Relaxed crystal structures

AgTa3Se6 (Cmc21), relaxed in r2SCAN:
{"group": "Cmc2_1", "cell": {"a": 10.495, "b": 6.062, "c": 14.84}, "sites": [["Ag", "4a", 0, 0.3396, 0.4735], ["Ta", "4a", 0, 0.3277, 0.2527], ["Ta", "8b", 0.3304, 0.3375, 0.2489], ["Se", "4a", 0, 0.6788, 0.3582], ["Se", "8b", 0.3272, 0.6613, 0.3619], ["Se", "4a", 0, 0.6641, 0.1424], ["Se", "8b", 0.3349, 0.6688, 0.1388]]}

Ag2Ta3Se6 (Cmc21), no spin, relaxed in r2SCAN:
{"group": "Cmc2_1", "cell": {"a": 10.491, "b": 6.054, "c": 15.257}, "sites": [["Ag", "8b", 0.3257, 0.3361, 0.4735], ["Ta", "4a", 0, 0.339, 0.2435], ["Ta", "8b", 0.3364, 0.3291, 0.2451], ["Se", "4a", 0, 0.6589, 0.3551], ["Se", "8b", 0.3371, 0.6692, 0.3516], ["Se", "4a", 0, 0.6679, 0.135], ["Se", "8b", 0.3326, 0.6648, 0.1389]]}

AgTi3Se6 (P-31m), relaxed in r2SCAN:
{"group": "P-31m", "cell": {"a": 6.238, "c": 6.655}, "sites": [["Ag", "1b", 0, 0, 0.5], ["Ti", "1a", 0, 0, 0], ["Ti", "2c", "1/3", "2/3", 0], ["Se", "6k", 0.3386, 0, 0.2279]]}

AgTi3Se6 (P31m), no spin, relaxed in r2SCAN:
{"group": "P31m", "cell": {"a": 6.223, "c": 7.294}, "sites": [["Ag", "1a", 0, 0, 0.567], ["Ti", "3c", 0.3412, 0, 0.0225], ["Se", "1a", 0, 0, 0.2232], ["Se", "2b", "1/3", "2/3", 0.2306], ["Se", "3c", 0.6665, 0, 0.8129]]}

Ag2Se (P21/c), relaxed in r2SCAN:
{"group": "P2_1/c", "cell": {"a": 4.352, "b": 7.121, "c": 9.95, "beta": 126.16}, "sites": [["Ag", "4e", 0.0655, 0.0532, 0.2753], ["Ag", "4e", 0.6828, 0.3534, 0.4136], ["Se", "4e", 0.4587, 0.266, 0.1033]]}

AgNb3Se6 (Cmc21), relaxed in r2SCAN:
{"group": "Cmc2_1", "cell": {"a": 10.548, "b": 6.089, "c": 14.794}, "sites": [["Ag", "4a", 0, 0.3446, 0.4735], ["Nb", "4a", 0, 0.3319, 0.2539], ["Nb", "8b", 0.3285, 0.3369, 0.2496], ["Se", "4a", 0, 0.6827, 0.3599], ["Se", "8b", 0.3276, 0.6616, 0.3637], ["Se", "4a", 0, 0.6671, 0.1427], ["Se", "8b", 0.3359, 0.6698, 0.1387]]}

AgNb2Se4 (Cmcm), relaxed in r2SCAN:
{"group": "Cmcm", "cell": {"a": 7.021, "b": 12.189, "c": 15.043}, "sites": [["Ag", "8f", 0, 0.1776, 0.0228], ["Nb", "4c", 0, 0.1659, 0.25], ["Nb", "4c", 0, 0.6636, 0.25], ["Nb", "8g", 0.2489, 0.4257, 0.25], ["Se", "8f", 0, 0.1645, 0.6442], ["Se", "8f", 0, 0.3392, 0.1418], ["Se", "16h", 0.2457, 0.4145, 0.6378]]}

Ag2Nb3Se6 (Pbcn), relaxed in r2SCAN:
{"group": "Pbcn", "cell": {"a": 10.614, "b": 6.12, "c": 14.87}, "sites": [["Ag", "8d", 0.339, 0.3373, 0.4768], ["Nb", "4c", 0, 0.3503, 0.25], ["Nb", "8d", 0.3356, 0.3402, 0.2554], ["Se", "8d", -0.0104, 0.6735, 0.3618], ["Se", "8d", 0.3406, 0.6846, 0.3636], ["Se", "8d", 0.6689, 0.6733, 0.3536]]}

AgCr2Se4 (R-3m), relaxed in r2SCAN:
{"group": "R-3m", "cell": {"a": 7.248, "c": 20.86}, "sites": [["Ag", "6c", 0, 0, 0.1466], ["Cr", "3a", 0, 0, 0], ["Cr", "9e", 0.5, 0, 0], ["Se", "6c", 0, 0, 0.2675], ["Se", "18h", 0.4961, 0.5039, 0.2646]]}

AgNb2Se4 (Cmce), relaxed in r2SCAN:
{"group": "Cmce", "cell": {"a": 7.023, "b": 12.196, "c": 14.975}, "sites": [["Ag", "8f", 0, 0.1774, 0.0235], ["Nb", "8f", 0, 0.166, 0.2478], ["Nb", "8e", 0.25, 0.427, 0.25], ["Se", "8f", 0, 0.3412, 0.1413], ["Se", "8f", 0, 0.8362, 0.144], ["Se", "16g", 0.2576, 0.0867, 0.1373]]}

AgTi3Se6 (P-31m), relaxed in HSEsol:
{"group": "P-31m", "cell": {"a": 6.122, "c": 6.635}, "sites": [["Ag", "1b", 0, 0, 0.5], ["Ti", "1a", 0, 0, 0], ["Ti", "2c", "1/3", "2/3", 0], ["Se", "6k", 0.3391, 0, 0.228]]}

AgNb2Se4 (Pnnm), relaxed in r2SCAN:
{"group": "Pnnm", "cell": {"a": 6.114, "b": 14.193, "c": 3.538}, "sites": [["Ag", "2a", 0, 0, 0], ["Nb", "4g", -0.0206, 0.2494, 0], ["Se", "4g", 0.3193, 0.1352, 0], ["Se", "4g", 0.3075, 0.3659, 0]]}

AgNb2Se4 (Cm), relaxed in r2SCAN:
{"group": "Cm", "cell": {"a": 12.134, "b": 7.024, "c": 8.522, "beta": 117.35}, "sites": [["Ag", "2a", 0, 0, 0], ["Ag", "2a", 0.2639, 0, 0.068], ["Nb", "2a", 0.3432, 0, 0.5463], ["Nb", "2a", 0.8313, 0, 0.5451], ["Nb", "4b", 0.0938, 0.2667, 0.5435], ["Se", "2a", 0.1049, 0, 0.3338], ["Se", "2a", 0.2386, 0, 0.7533], ["Se", "2a", 0.5994, 0, 0.3139], ["Se", "2a", 0.7455, 0, 0.7766], ["Se", "4b", 0.3552, 0.2543, 0.3294], ["Se", "4b", 0.4955, 0.2486, 0.7598]]}
